Relaxed point defects in NiHfB2O6 (C2/c)

Each is one defect in a periodic cell, named by the atoms that it adds and removes. Nearby atoms may have rearranged, and its site needn't be the most stable one. Unless it was free, the lattice is the bulk crystal's, which may come from another functional.

One O vacancy (B24Hf12Ni12O71), relaxed in r2SCAN+U:
119
Lattice="-1.2724 8.1566 4.937 -10.0677 0 4.8588 -13.8848 0 19.6698" pbc="T T T"
O -1.531 0.967 1.744
O -3.803 0.385 2.305
B -2.75 3.009 3.429
Hf -5.335 1.311 3.668
O -6.839 0.429 5.078
O -2.464 4.483 5.071
O -9.039 1.091 5.627
O -4.672 2.013 5.566
O -4.721 5.107 5.607
B -7.673 1.201 5.904
B -3.38 5.167 5.885
Ni -6.287 3.05 6.196
O -7.229 5.007 6.645
O -9.496 4.479 7.202
O -5.087 0.399 7.258
O -9.643 2.049 7.968
O -5.268 6.119 8.022
O -5.417 3.052 8.07
B -8.416 7.077 8.313
Ni -11.007 0.685 8.563
Hf -6.595 1.298 8.634
Ni -6.61 4.753 8.592
Hf -11.019 5.398 8.571
B -9.205 3.008 8.841
B -4.811 7.083 8.884
O -7.837 3.087 9.085
O -12.357 2.051 9.155
O -7.957 6.132 9.191
O -10.109 3.67 9.667
O -5.721 7.742 9.712
O -8.146 0.393 9.978
O -10.414 0.975 10.521
O -10.306 6.107 10.456
B -9.055 1.063 10.799
Hf -11.656 2.757 11.034
Ni -11.628 7.487 11.039
Ni -7.251 3.396 11.074
Hf -7.26 6.841 11.071
B -14.252 1.061 11.279
B -9.851 5.152 11.329
O -12.892 0.973 11.543
O -8.492 5.06 11.595
O -12.962 6.105 11.628
O -8.589 2.023 11.66
O -10.759 4.479 12.145
O -13.2 3.67 12.391
O -8.776 7.805 12.469
O -10.95 2.056 12.914
O -11.044 7.196 12.995
B -14.11 2.988 13.189
B -9.689 7.122 13.287
Ni -12.289 0.681 13.5
Hf -12.296 5.397 13.503
B -10.49 3.01 13.786
O -13.52 7.181 14.017
O -13.647 2.047 14.075
O -9.131 3.102 14.062
O -9.222 6.145 14.13
O -11.403 3.668 14.609
O -13.825 4.477 14.864
O -15.984 2.011 15.362
O -16.091 5.048 15.417
O -11.582 6.094 15.386
O -11.687 0.972 15.452
B -14.731 5.14 15.693
Hf -12.935 2.752 15.96
Ni -12.923 7.47 15.969
B -15.519 1.055 16.233
B -11.122 5.138 16.257
O -14.16 0.966 16.495
O -14.268 6.099 16.557
O -16.428 0.392 17.053
O -12.033 4.473 17.076
O -14.46 3.675 17.326
O -12.234 2.056 17.835
O -16.625 6.139 17.815
O -16.721 3.1 17.892
O -12.326 7.184 17.926
B -15.359 3.01 18.157
B -10.966 7.092 18.204
Hf -17.961 1.322 18.41
Ni -17.959 4.761 18.406
Hf -13.559 5.405 18.44
Ni -13.535 0.686 18.466
B -16.155 7.089 18.683
O -14.889 2.055 19.026
O -14.797 7.181 18.956
O -17.06 7.753 19.517
O -19.486 0.394 19.759
O -15.093 4.485 19.799
O -17.249 2.019 20.291
O -12.856 6.105 20.33
O -17.36 5.049 20.362
B -20.393 1.055 20.587
B -15.999 5.143 20.63
Hf -14.194 2.762 20.902
Ni -18.595 3.389 20.879
Hf -18.599 6.821 20.887
Ni -14.197 7.474 20.914
B -16.783 1.049 21.144
O -19.831 5.045 21.394
O -19.93 2.008 21.46
O -15.537 6.097 21.501
O -20.125 7.753 22.235
O -15.725 3.67 22.276
O -17.995 3.097 22.831
O -17.889 6.132 22.764
Ni -19.232 4.742 23.378
B -21.844 3.015 23.558
B -17.424 7.097 23.622
O -20.487 3.085 23.855
O -20.578 6.129 23.924
O -16.061 7.188 23.898
O -22.751 3.694 24.376
O -18.332 7.767 24.445
Hf -19.85 6.798 25.799
B -22.466 5.145 26.053
O -21.392 7.745 27.171
O -23.662 7.183 27.728
